Relaxed structures: NiSn with Co on 3 of 10 Ni sites and Ga on 1 of 10 Sn sites

The cell and atoms relaxed within their starting symmetry. The learned potential PET-MAD chose the sites of any additives.

The crystal (Co3GaNi7Sn9), relaxed in r2SCAN:
20
Lattice="6.3495 -0.0002 0.0249 -0.0002 6.8467 -0.0002 -0.2265 -3.4236 7.7273" pbc="T T T"
Co 3.183 3.411 0.033
Sn 2.192 1.096 0.758
Sn 5.417 2.271 0.83
Ni 4.397 0.001 1.566
Co 1.325 3.405 1.573
Sn 0.271 5.719 2.323
Sn 3.479 4.586 2.371
Ni 2.433 0.077 3.114
Ni 5.742 3.395 3.138
Sn 4.642 1.162 3.888
Ga 1.488 2.254 3.877
Ni 0.471 0.059 4.639
Ni 3.623 3.399 4.617
Sn 5.845 -2.272 5.421
Sn 2.654 -1.147 5.389
Ni 1.683 3.389 6.105
Co 4.826 -0.012 6.252
Sn 0.73 1.138 6.951
Sn 3.893 2.307 6.955
Ni 6.108 3.414 7.732
